Relaxed structures from a DFT study of CH3CHC(O)CHCHCHC adsorbed on Ir(111)

They can include metastable forms and reference structures, such as a clean host or a free molecule. Learned potentials proposed many of the starting structures, and made any amorphous part.

A slab (C7H7Ir96O), relaxed in rev-vdW-DF2 with the first 64 atoms held:
111
Lattice="10.9144 0 0 -5.4572 9.4522 0 0 0 27.5" pbc="T T F"
Ir 1.364 0.788 6
Ir 4.093 0.788 6
Ir 6.822 0.788 6
Ir 9.55 0.788 6
Ir 0 3.151 6
Ir 2.729 3.151 6
Ir 5.457 3.151 6
Ir 8.186 3.151 6
Ir -1.364 5.514 6
Ir 1.364 5.514 6
Ir 4.093 5.514 6
Ir 6.822 5.514 6
Ir -2.729 7.877 6
Ir 0 7.877 6
Ir 2.729 7.877 6
Ir 5.457 7.877 6
Ir 0 0 8.228
Ir 2.729 0 8.228
Ir 5.457 0 8.228
Ir 8.186 0 8.228
Ir -1.364 2.363 8.228
Ir 1.364 2.363 8.228
Ir 4.093 2.363 8.228
Ir 6.822 2.363 8.228
Ir -2.729 4.726 8.228
Ir 0 4.726 8.228
Ir 2.729 4.726 8.228
Ir 5.457 4.726 8.228
Ir -4.093 7.089 8.228
Ir -1.364 7.089 8.228
Ir 1.364 7.089 8.228
Ir 4.093 7.089 8.228
Ir 0 1.575 10.456
Ir 2.729 1.575 10.456
Ir 5.457 1.575 10.456
Ir 8.186 1.575 10.456
Ir -1.364 3.938 10.456
Ir 1.364 3.938 10.456
Ir 4.093 3.938 10.456
Ir 6.822 3.938 10.456
Ir -2.729 6.301 10.456
Ir 0 6.301 10.456
Ir 2.729 6.301 10.456
Ir 5.457 6.301 10.456
Ir -4.093 8.665 10.456
Ir -1.364 8.665 10.456
Ir 1.364 8.665 10.456
Ir 4.093 8.665 10.456
Ir 1.364 0.788 12.684
Ir 4.093 0.788 12.684
Ir 6.822 0.788 12.684
Ir 9.55 0.788 12.684
Ir 0 3.151 12.684
Ir 2.729 3.151 12.684
Ir 5.457 3.151 12.684
Ir 8.186 3.151 12.684
Ir -1.364 5.514 12.684
Ir 1.364 5.514 12.684
Ir 4.093 5.514 12.684
Ir 6.822 5.514 12.684
Ir -2.729 7.877 12.684
Ir 0 7.877 12.684
Ir 2.729 7.877 12.684
Ir 5.457 7.877 12.684
Ir -1.363 2.361 14.88
Ir 1.369 2.359 14.892
Ir 4.1 2.37 14.883
Ir 6.825 2.358 14.877
Ir 0.005 4.729 14.89
Ir 5.461 4.716 14.903
Ir 8.185 4.704 14.91
Ir 2.735 4.75 14.925
Ir -1.362 7.088 14.889
Ir 1.383 7.092 14.929
Ir 4.086 7.094 14.938
Ir 6.82 7.08 14.887
Ir 0.033 9.444 14.927
Ir 2.73 9.442 14.918
Ir 5.442 9.434 14.914
Ir -2.725 9.451 14.888
Ir 0.023 1.585 17.074
Ir 2.738 1.565 17.073
Ir 5.395 1.55 17.122
Ir 8.277 1.558 17.104
Ir -1.312 3.948 17.075
Ir 1.368 3.919 17.076
Ir 4.074 3.937 17.073
Ir -2.721 6.281 17.079
Ir -0.032 6.283 17.068
Ir 2.729 6.273 17.144
Ir 5.516 6.259 17.073
Ir -4.058 8.654 17.066
Ir -1.38 8.651 17.073
Ir 6.835 3.941 17.207
Ir 1.341 8.678 17.169
Ir 4.162 8.672 17.19
C 6.847 2.247 18.345
O 2.677 6.603 19.202
C 2.756 7.914 19.254
C 4.07 8.553 19.345
C 1.498 8.704 19.306
H 5.243 6.741 19.648
H 9.455 0.139 19.698
C 6.919 1.81 19.725
H 0.689 8.043 19.658
H 6.137 8.266 19.905
C 5.164 7.771 20.037
C 6.975 0.509 20.114
H 6.933 2.588 20.496
H 4.953 7.7 21.12
H 7.015 0.33 21.196

A slab (C7H7Ir96O), relaxed in rev-vdW-DF2 with the first 64 atoms held:
111
Lattice="10.9144 0 0 -5.4572 9.4522 0 0 0 27.5" pbc="T T F"
Ir 1.364 0.788 6
Ir 4.093 0.788 6
Ir 6.822 0.788 6
Ir 9.55 0.788 6
Ir 0 3.151 6
Ir 2.729 3.151 6
Ir 5.457 3.151 6
Ir 8.186 3.151 6
Ir -1.364 5.514 6
Ir 1.364 5.514 6
Ir 4.093 5.514 6
Ir 6.822 5.514 6
Ir -2.729 7.877 6
Ir 0 7.877 6
Ir 2.729 7.877 6
Ir 5.457 7.877 6
Ir 0 0 8.228
Ir 2.729 0 8.228
Ir 5.457 0 8.228
Ir 8.186 0 8.228
Ir -1.364 2.363 8.228
Ir 1.364 2.363 8.228
Ir 4.093 2.363 8.228
Ir 6.822 2.363 8.228
Ir -2.729 4.726 8.228
Ir 0 4.726 8.228
Ir 2.729 4.726 8.228
Ir 5.457 4.726 8.228
Ir -4.093 7.089 8.228
Ir -1.364 7.089 8.228
Ir 1.364 7.089 8.228
Ir 4.093 7.089 8.228
Ir 0 1.575 10.456
Ir 2.729 1.575 10.456
Ir 5.457 1.575 10.456
Ir 8.186 1.575 10.456
Ir -1.364 3.938 10.456
Ir 1.364 3.938 10.456
Ir 4.093 3.938 10.456
Ir 6.822 3.938 10.456
Ir -2.729 6.301 10.456
Ir 0 6.301 10.456
Ir 2.729 6.301 10.456
Ir 5.457 6.301 10.456
Ir -4.093 8.665 10.456
Ir -1.364 8.665 10.456
Ir 1.364 8.665 10.456
Ir 4.093 8.665 10.456
Ir 1.364 0.788 12.684
Ir 4.093 0.788 12.684
Ir 6.822 0.788 12.684
Ir 9.55 0.788 12.684
Ir 0 3.151 12.684
Ir 2.729 3.151 12.684
Ir 5.457 3.151 12.684
Ir 8.186 3.151 12.684
Ir -1.364 5.514 12.684
Ir 1.364 5.514 12.684
Ir 4.093 5.514 12.684
Ir 6.822 5.514 12.684
Ir -2.729 7.877 12.684
Ir 0 7.877 12.684
Ir 2.729 7.877 12.684
Ir 5.457 7.877 12.684
Ir 0.004 0 14.892
Ir 2.753 0.004 14.933
Ir 5.464 0.002 14.912
Ir 8.191 0.01 14.907
Ir 1.38 2.348 14.92
Ir 4.099 2.353 14.915
Ir 6.821 2.365 14.909
Ir 9.541 2.357 14.925
Ir -0.009 4.704 14.893
Ir 2.727 4.711 14.885
Ir 5.456 4.718 14.878
Ir 8.192 4.713 14.896
Ir -4.081 7.089 14.896
Ir -1.356 7.101 14.928
Ir 1.367 7.086 14.892
Ir 4.095 7.081 14.891
Ir 0.043 1.534 17.079
Ir 5.455 1.622 17.088
Ir 1.359 3.934 17.073
Ir 4.099 3.981 17.053
Ir 0.016 6.248 17.071
Ir -2.727 6.342 17.076
Ir 2.736 6.28 17.071
Ir 5.476 6.284 17.075
Ir -4.104 8.641 17.076
Ir -1.319 8.622 17.142
Ir 1.414 8.587 17.054
Ir 4.127 8.622 17.072
Ir 8.22 1.467 17.219
Ir 2.72 1.59 17.201
Ir -1.336 3.951 17.222
Ir 6.816 4.003 17.173
C 8.14 3.236 18.439
C 5.571 1.692 19.233
O -0.979 8.979 19.212
C 4.385 0.83 19.256
C 3.047 1.461 19.336
C 8.102 2.079 19.3
C 6.942 1.218 19.351
H 5.403 2.726 19.553
H 7.1 0.205 19.738
H 3.118 2.505 19.675
H -3.551 9.099 19.74
H 8.98 1.811 19.895
H 1.02 1.17 20.019
C 2.001 0.681 20.107
H 2.272 0.633 21.178

A slab (C7H7Ir96O), relaxed in rev-vdW-DF2 with the first 64 atoms held:
111
Lattice="10.9144 0 0 -5.4572 9.4522 0 0 0 27.5" pbc="T T F"
Ir 1.364 0.788 6
Ir 4.093 0.788 6
Ir 6.822 0.788 6
Ir 9.55 0.788 6
Ir 0 3.151 6
Ir 2.729 3.151 6
Ir 5.457 3.151 6
Ir 8.186 3.151 6
Ir -1.364 5.514 6
Ir 1.364 5.514 6
Ir 4.093 5.514 6
Ir 6.822 5.514 6
Ir -2.729 7.877 6
Ir 0 7.877 6
Ir 2.729 7.877 6
Ir 5.457 7.877 6
Ir 0 0 8.228
Ir 2.729 0 8.228
Ir 5.457 0 8.228
Ir 8.186 0 8.228
Ir -1.364 2.363 8.228
Ir 1.364 2.363 8.228
Ir 4.093 2.363 8.228
Ir 6.822 2.363 8.228
Ir -2.729 4.726 8.228
Ir 0 4.726 8.228
Ir 2.729 4.726 8.228
Ir 5.457 4.726 8.228
Ir -4.093 7.089 8.228
Ir -1.364 7.089 8.228
Ir 1.364 7.089 8.228
Ir 4.093 7.089 8.228
Ir 0 1.575 10.456
Ir 2.729 1.575 10.456
Ir 5.457 1.575 10.456
Ir 8.186 1.575 10.456
Ir -1.364 3.938 10.456
Ir 1.364 3.938 10.456
Ir 4.093 3.938 10.456
Ir 6.822 3.938 10.456
Ir -2.729 6.301 10.456
Ir 0 6.301 10.456
Ir 2.729 6.301 10.456
Ir 5.457 6.301 10.456
Ir -4.093 8.665 10.456
Ir -1.364 8.665 10.456
Ir 1.364 8.665 10.456
Ir 4.093 8.665 10.456
Ir 1.364 0.788 12.684
Ir 4.093 0.788 12.684
Ir 6.822 0.788 12.684
Ir 9.55 0.788 12.684
Ir 0 3.151 12.684
Ir 2.729 3.151 12.684
Ir 5.457 3.151 12.684
Ir 8.186 3.151 12.684
Ir -1.364 5.514 12.684
Ir 1.364 5.514 12.684
Ir 4.093 5.514 12.684
Ir 6.822 5.514 12.684
Ir -2.729 7.877 12.684
Ir 0 7.877 12.684
Ir 2.729 7.877 12.684
Ir 5.457 7.877 12.684
Ir 5.455 0.002 14.922
Ir 1.371 2.359 14.88
Ir 4.099 2.36 14.911
Ir 6.804 2.35 14.913
Ir 9.543 2.353 14.891
Ir 0.004 4.725 14.875
Ir 2.739 4.731 14.894
Ir 5.472 4.733 14.902
Ir 8.182 4.72 14.883
Ir -4.085 7.085 14.887
Ir -1.368 7.094 14.904
Ir 1.364 7.107 14.927
Ir 4.114 7.091 14.909
Ir -5.437 9.437 14.925
Ir -2.723 9.444 14.909
Ir 2.71 9.437 14.927
Ir -0.005 1.601 17.074
Ir 2.707 1.635 17.054
Ir 8.213 1.581 17.071
Ir -1.354 3.924 17.079
Ir 1.371 3.939 17.071
Ir 6.838 3.901 17.067
Ir 4.104 3.961 17.078
Ir -2.657 6.227 17.147
Ir 0.021 6.242 17.052
Ir 2.755 6.278 17.084
Ir -1.348 8.643 17.088
Ir 4.085 8.68 17.08
Ir 5.446 1.607 17.184
Ir 5.436 6.277 17.206
Ir 1.401 8.636 17.16
Ir -4.101 8.752 17.206
C -4.008 6.975 18.389
C -1.402 8.474 19.232
O 0.957 8.689 19.231
C 5.269 1.336 19.328
C -3.946 8.095 19.301
C -0.196 9.318 19.258
C -2.772 8.918 19.418
H -1.197 7.427 19.483
H 4.292 1.75 19.613
H 2.51 0.467 19.83
H 7.378 1.555 19.822
H -4.827 8.363 19.89
H 6.409 3.043 20.002
C 6.4 1.951 20.132
H 6.267 1.73 21.207

A slab (C7H7Ir96O), relaxed in rev-vdW-DF2 with the first 64 atoms held:
111
Lattice="10.9144 0 0 -5.4572 9.4522 0 0 0 27.5" pbc="T T F"
Ir 1.364 0.788 6
Ir 4.093 0.788 6
Ir 6.822 0.788 6
Ir 9.55 0.788 6
Ir 0 3.151 6
Ir 2.729 3.151 6
Ir 5.457 3.151 6
Ir 8.186 3.151 6
Ir -1.364 5.514 6
Ir 1.364 5.514 6
Ir 4.093 5.514 6
Ir 6.822 5.514 6
Ir -2.729 7.877 6
Ir 0 7.877 6
Ir 2.729 7.877 6
Ir 5.457 7.877 6
Ir 0 0 8.228
Ir 2.729 0 8.228
Ir 5.457 0 8.228
Ir 8.186 0 8.228
Ir -1.364 2.363 8.228
Ir 1.364 2.363 8.228
Ir 4.093 2.363 8.228
Ir 6.822 2.363 8.228
Ir -2.729 4.726 8.228
Ir 0 4.726 8.228
Ir 2.729 4.726 8.228
Ir 5.457 4.726 8.228
Ir -4.093 7.089 8.228
Ir -1.364 7.089 8.228
Ir 1.364 7.089 8.228
Ir 4.093 7.089 8.228
Ir 0 1.575 10.456
Ir 2.729 1.575 10.456
Ir 5.457 1.575 10.456
Ir 8.186 1.575 10.456
Ir -1.364 3.938 10.456
Ir 1.364 3.938 10.456
Ir 4.093 3.938 10.456
Ir 6.822 3.938 10.456
Ir -2.729 6.301 10.456
Ir 0 6.301 10.456
Ir 2.729 6.301 10.456
Ir 5.457 6.301 10.456
Ir -4.093 8.665 10.456
Ir -1.364 8.665 10.456
Ir 1.364 8.665 10.456
Ir 4.093 8.665 10.456
Ir 1.364 0.788 12.684
Ir 4.093 0.788 12.684
Ir 6.822 0.788 12.684
Ir 9.55 0.788 12.684
Ir 0 3.151 12.684
Ir 2.729 3.151 12.684
Ir 5.457 3.151 12.684
Ir 8.186 3.151 12.684
Ir -1.364 5.514 12.684
Ir 1.364 5.514 12.684
Ir 4.093 5.514 12.684
Ir 6.822 5.514 12.684
Ir -2.729 7.877 12.684
Ir 0 7.877 12.684
Ir 2.729 7.877 12.684
Ir 5.457 7.877 12.684
Ir 0.005 0.004 14.891
Ir -1.36 2.382 14.918
Ir 1.368 2.379 14.913
Ir 4.089 2.373 14.898
Ir 6.823 2.364 14.887
Ir -2.713 4.733 14.936
Ir -0.006 4.735 14.937
Ir 2.726 4.727 14.868
Ir 5.447 4.722 14.889
Ir -4.064 7.071 14.92
Ir -1.353 7.068 14.94
Ir 1.351 7.067 14.912
Ir 4.107 7.076 14.882
Ir -2.723 9.449 14.89
Ir -0.003 9.439 14.895
Ir 2.733 9.446 14.879
Ir 0.014 1.545 17.072
Ir 2.733 1.534 17.074
Ir 5.461 1.564 17.085
Ir 8.184 1.551 17.069
Ir -1.385 3.889 17.133
Ir 1.327 3.907 17.124
Ir 6.78 3.896 17.061
Ir 5.474 6.318 17.053
Ir 2.782 6.374 17.104
Ir -4.096 8.675 17.077
Ir -1.369 8.698 17.073
Ir 1.385 8.695 17.062
Ir 4.101 8.67 17.069
Ir 4.134 3.89 17.197
Ir -2.79 6.295 17.223
Ir 0.035 6.377 17.281
C 2.784 4.772 18.351
O -1.455 4.126 19.22
C 1.606 4.634 19.168
C -1.616 5.423 19.311
C 0.92 5.955 19.297
C -2.929 6.037 19.403
C -0.456 6.308 19.393
H 6.828 4.194 19.552
H 1.593 6.763 19.608
H 5.887 5.691 19.813
H -2.897 7.062 19.795
H -0.67 7.309 19.78
H 1.465 3.848 19.917
C 6.864 5.214 19.983
H 7.01 5.097 21.073

A slab (C7H7Ir96O), relaxed in rev-vdW-DF2 with the first 64 atoms held:
111
Lattice="10.9144 0 0 -5.4572 9.4522 0 0 0 27.5" pbc="T T F"
Ir 1.364 0.788 6
Ir 4.093 0.788 6
Ir 6.822 0.788 6
Ir 9.55 0.788 6
Ir 0 3.151 6
Ir 2.729 3.151 6
Ir 5.457 3.151 6
Ir 8.186 3.151 6
Ir -1.364 5.514 6
Ir 1.364 5.514 6
Ir 4.093 5.514 6
Ir 6.822 5.514 6
Ir -2.729 7.877 6
Ir 0 7.877 6
Ir 2.729 7.877 6
Ir 5.457 7.877 6
Ir 0 0 8.228
Ir 2.729 0 8.228
Ir 5.457 0 8.228
Ir 8.186 0 8.228
Ir -1.364 2.363 8.228
Ir 1.364 2.363 8.228
Ir 4.093 2.363 8.228
Ir 6.822 2.363 8.228
Ir -2.729 4.726 8.228
Ir 0 4.726 8.228
Ir 2.729 4.726 8.228
Ir 5.457 4.726 8.228
Ir -4.093 7.089 8.228
Ir -1.364 7.089 8.228
Ir 1.364 7.089 8.228
Ir 4.093 7.089 8.228
Ir 0 1.575 10.456
Ir 2.729 1.575 10.456
Ir 5.457 1.575 10.456
Ir 8.186 1.575 10.456
Ir -1.364 3.938 10.456
Ir 1.364 3.938 10.456
Ir 4.093 3.938 10.456
Ir 6.822 3.938 10.456
Ir -2.729 6.301 10.456
Ir 0 6.301 10.456
Ir 2.729 6.301 10.456
Ir 5.457 6.301 10.456
Ir -4.093 8.665 10.456
Ir -1.364 8.665 10.456
Ir 1.364 8.665 10.456
Ir 4.093 8.665 10.456
Ir 1.364 0.788 12.684
Ir 4.093 0.788 12.684
Ir 6.822 0.788 12.684
Ir 9.55 0.788 12.684
Ir 0 3.151 12.684
Ir 2.729 3.151 12.684
Ir 5.457 3.151 12.684
Ir 8.186 3.151 12.684
Ir -1.364 5.514 12.684
Ir 1.364 5.514 12.684
Ir 4.093 5.514 12.684
Ir 6.822 5.514 12.684
Ir -2.729 7.877 12.684
Ir 0 7.877 12.684
Ir 2.729 7.877 12.684
Ir 5.457 7.877 12.684
Ir 2.738 0 14.935
Ir 8.191 0.001 14.891
Ir -1.354 2.362 14.893
Ir 1.391 2.354 14.91
Ir 4.093 2.363 14.945
Ir 6.81 2.358 14.88
Ir -2.732 4.732 14.903
Ir 0.008 4.716 14.904
Ir 2.756 4.712 14.91
Ir 5.46 4.713 14.88
Ir -4.083 7.088 14.909
Ir -1.378 7.09 14.925
Ir 1.364 7.079 14.894
Ir 4.094 7.085 14.887
Ir -5.431 9.445 14.906
Ir -0.021 9.445 14.917
Ir 5.496 1.542 17.068
Ir -0.011 1.588 17.063
Ir 8.197 1.563 17.082
Ir -1.333 3.929 17.08
Ir 1.404 3.934 17.087
Ir 6.925 3.874 17.139
Ir 0.019 6.262 17.074
Ir 2.699 6.314 17.07
Ir 5.411 6.356 17.066
Ir -1.29 8.626 17.107
Ir -4.11 8.672 17.134
Ir 1.401 8.657 17.07
Ir 4.079 8.678 17.058
Ir 2.728 1.594 17.229
Ir -2.743 6.28 17.176
Ir 4.122 3.937 17.259
C 5.655 4.748 18.384
C 5.918 5.956 19.128
C -3.628 6.63 19.145
C -3.841 8.131 19.221
O -1.498 8.573 19.159
C -2.718 9.059 19.243
C 2.618 1.085 19.351
H 0.459 1.333 19.637
H 3.565 1.477 19.747
H -4.744 8.471 19.745
H -2.884 6.218 19.848
H 5.166 6.312 19.846
C 1.419 1.646 20.089
H 1.442 2.745 20.074
H 1.422 1.316 21.144
